Relaxed structures: Fm-3m Cs2GeF6(111) on F-43m SiC(111)B

1 cell of Cs2GeF6(111) on 4 of SiC(111)B, with [1-10] along [10-1]; the film is strained by −1.5% and −1.5% in the plane and +1.4% along its normal. The learned potential PET-MAD placed the film on the substrate, for up to three pairs of terminations. DFT then relaxed up to 6 Å on each side of the interface, with the rest of the substrate held and the rest of the film rigid, and the same atoms of each slab alone.

The interface (36 C, 8 Cs, 24 F, 4 Ge and 36 Si atoms), relaxed in r2SCAN+rVV10:
108
Lattice="6.1523 0 0 -3.0762 5.3281 0 0 0 56" pbc="T T F"
Si 0.001 0.042 7.143
Si -1.5 2.639 7.142
Si 1.499 2.637 7.141
C 1.515 0.898 7.425
C 4.641 0.9 7.428
C 0.001 3.517 7.427
C 3.075 3.548 7.384
Si 1.546 0.883 9.307
Si 4.609 0.883 9.309
Si 0 3.559 9.307
Si 3.076 3.551 9.393
C 3.077 1.772 9.944
C -1.536 4.441 9.943
C 1.535 4.441 9.944
C 0.001 1.776 9.963
Si 0 1.776 11.842
Si 3.076 1.776 11.842
Si -1.538 4.44 11.842
Si 1.538 4.44 11.842
C 0 0 12.47
C 3.076 0 12.47
C -1.538 2.664 12.47
C 1.538 2.664 12.47
Si 0 0 14.353
Si 3.076 0 14.353
Si -1.538 2.664 14.353
Si 1.538 2.664 14.353
C 1.538 0.888 14.981
C 4.614 0.888 14.981
C 0 3.552 14.981
C 3.076 3.552 14.981
Si 1.538 0.888 16.865
Si 4.614 0.888 16.865
Si 0 3.552 16.865
Si 3.076 3.552 16.865
C 0 1.776 17.493
C 3.076 1.776 17.493
C -1.538 4.44 17.493
C 1.538 4.44 17.493
Si 0 1.776 19.377
Si 3.076 1.776 19.377
Si -1.538 4.44 19.377
Si 1.538 4.44 19.377
C 0 0 20.005
C 3.076 0 20.005
C -1.538 2.664 20.005
C 1.538 2.664 20.005
Si 0 0 21.888
Si 3.076 0 21.888
Si -1.538 2.664 21.888
Si 1.538 2.664 21.888
C 1.538 0.888 22.516
C 4.614 0.888 22.516
C 0 3.552 22.516
C 3.076 3.552 22.516
Si 1.529 0.895 24.412
Si 4.628 0.896 24.411
Si 0.001 3.541 24.412
Si 3.08 3.554 24.38
C 3.078 1.786 24.985
C -1.543 4.437 24.995
C 1.548 4.436 24.985
C 0.003 1.778 25.164
Si 3.079 1.687 26.838
Si 1.462 4.487 26.838
Si -1.451 4.49 26.855
Si 0.013 1.783 27.178
C 3.083 0.004 27.464
C 1.645 2.726 27.6
C 4.52 2.717 27.604
C 3.075 5.22 27.605
Si 3.087 3.558 28.456
Cs 4.189 0.641 30.311
F 3.056 3.539 30.294
F 1.206 0.405 30.894
F -0.583 3.501 30.894
Ge -1.928 4.212 31.787
F 3.974 2.645 32.625
F 2.741 4.779 32.625
F -0.863 4.827 33.091
Cs 0.988 2.343 33.176
Cs -2.167 4.058 35.717
F -0.315 1.483 35.979
F 2.215 1.622 35.978
F 0.828 3.744 35.98
Ge 0.91 2.283 37.036
F 0.989 0.821 38.093
F -0.396 2.943 38.094
F 2.135 3.083 38.093
Cs 3.985 0.506 38.356
Cs 0.909 2.282 40.89
F 3.904 1.968 41.154
F -0.315 5.035 41.152
F 2.215 5.175 41.151
Ge 3.986 0.507 42.209
F 2.68 1.167 43.267
F 5.212 1.307 43.266
F 0.989 4.373 43.266
Cs -2.167 4.058 43.529
Cs 3.984 0.506 46.061
F 0.904 0.202 46.397
F -0.895 3.321 46.395
F 2.708 3.321 46.397
Ge -2.169 4.058 47.455
F 3.983 2.572 48.473
F -0.882 4.8 48.472
F 2.696 4.799 48.474
Cs 0.911 2.278 48.739

The strained slab of Fm-3m Cs2GeF6(111) alone (8 Cs, 24 F and 4 Ge atoms), relaxed in r2SCAN+rVV10:
36
Lattice="6.1523 0 0 -3.0762 5.3281 0 0 0 32" pbc="T T F"
Cs 4.032 0.523 6.885
F 0.955 0.232 7.152
F -0.838 3.33 7.152
F 2.741 3.334 7.153
Ge -2.123 4.076 8.171
F 4.025 2.602 9.228
F -0.847 4.808 9.229
F 2.755 4.812 9.23
Cs 0.953 2.296 9.561
Cs -2.121 4.064 12.094
F -0.269 1.489 12.356
F 2.261 1.628 12.355
F 0.874 3.75 12.357
Ge 0.956 2.288 13.413
F 1.035 0.827 14.47
F -0.35 2.948 14.471
F 2.182 3.088 14.47
Cs 4.031 0.512 14.733
Cs 0.955 2.288 17.267
F 3.95 1.974 17.53
F -0.269 5.041 17.529
F 2.261 5.18 17.528
Ge 4.032 0.512 18.586
F 2.726 1.172 19.644
F 5.258 1.312 19.643
F 1.035 4.378 19.643
Cs -2.121 4.064 19.906
Cs 4.03 0.511 22.438
F 0.95 0.207 22.774
F -0.849 3.327 22.772
F 2.754 3.327 22.774
Ge -2.123 4.064 23.832
F 4.029 2.578 24.849
F -0.836 4.805 24.849
F 2.742 4.804 24.851
Cs 0.957 2.284 25.116

The interface (36 C, 8 Cs, 24 F, 4 Ge and 36 Si atoms), relaxed in r2SCAN+rVV10:
108
Lattice="6.1523 0 0 -3.0762 5.3281 0 0 0 56" pbc="T T F"
C 3.077 1.777 6.788
Si 0.002 3.551 7.431
Si 1.597 0.923 7.679
Si 4.556 0.923 7.68
Si 3.076 3.485 7.678
C 0 1.791 8.138
C -1.524 4.432 8.133
C 1.525 4.432 8.136
C 3.077 1.776 8.493
Si 0 1.783 10.111
Si -1.533 4.436 10.109
Si 1.532 4.436 10.11
Si 3.076 1.774 10.269
C 6.152 0 10.716
C -1.523 2.673 10.763
C 1.521 2.672 10.762
C -0.001 5.307 10.763
Si 0 0 12.65
Si 3.076 0 12.65
Si -1.538 2.664 12.65
Si 1.538 2.664 12.65
C 1.538 0.888 13.278
C 4.614 0.888 13.278
C 0 3.552 13.278
C 3.076 3.552 13.278
Si 1.538 0.888 15.162
Si 4.614 0.888 15.162
Si 0 3.552 15.162
Si 3.076 3.552 15.162
C 0 1.776 15.79
C 3.076 1.776 15.79
C -1.538 4.44 15.79
C 1.538 4.44 15.79
Si 0 1.776 17.674
Si 3.076 1.776 17.674
Si -1.538 4.44 17.674
Si 1.538 4.44 17.674
C 0 0 18.302
C 3.076 0 18.302
C -1.538 2.664 18.302
C 1.538 2.664 18.302
Si 0 0 20.185
Si 3.076 0 20.185
Si -1.538 2.664 20.185
Si 1.538 2.664 20.185
C 1.538 0.888 20.813
C 4.614 0.888 20.813
C 0 3.552 20.813
C 3.076 3.552 20.813
Si 1.538 0.888 22.697
Si 4.614 0.888 22.697
Si 0 3.552 22.697
Si 3.076 3.552 22.697
C 0 1.78 23.312
C 3.076 1.776 23.327
C -1.535 4.438 23.312
C 1.535 4.438 23.312
Si -0.001 1.762 25.207
Si 3.076 1.776 25.227
Si -1.551 4.447 25.207
Si 1.549 4.446 25.207
C 6.151 0 25.793
C -1.514 2.678 25.832
C 1.513 2.678 25.832
C -0.001 5.3 25.831
Si 3.075 0.253 27.719
Si 1.756 2.537 27.72
Si 4.393 2.537 27.721
Si 3.075 5.327 27.718
C 1.499 0.866 28.267
C 4.65 0.866 28.267
C 3.074 3.595 28.268
Cs 3.055 1.757 31.236
F -0.022 2.049 31.317
F -1.305 4.272 31.316
F 1.26 4.271 31.314
Ge -0.022 3.531 32.334
F -1.291 2.799 33.407
F 1.247 2.799 33.406
F -0.022 4.997 33.405
Cs 3.054 5.307 33.686
Cs -0.023 3.529 36.215
F 4.822 0.637 36.479
F 1.201 0.777 36.476
F 3.133 3.845 36.477
Ge 3.053 5.305 37.534
F -0.103 1.439 38.591
F 1.829 4.505 38.592
F -1.794 4.643 38.591
Cs 3.053 1.752 38.854
Cs 3.053 5.305 41.388
F 4.277 2.554 41.65
F 3.133 0.293 41.65
F 1.746 2.413 41.652
Ge 3.053 1.753 42.707
F 1.829 0.953 43.765
F 4.359 1.091 43.764
F 2.973 3.215 43.764
Cs -0.023 3.528 44.027
Cs 3.053 1.751 46.559
F -0.023 2.053 46.895
F -1.3 4.26 46.895
F 1.251 4.262 46.893
Ge -0.024 3.527 47.953
F -1.309 2.782 48.972
F 1.263 2.783 48.971
F -0.023 5.012 48.97
Cs 3.058 5.305 49.237
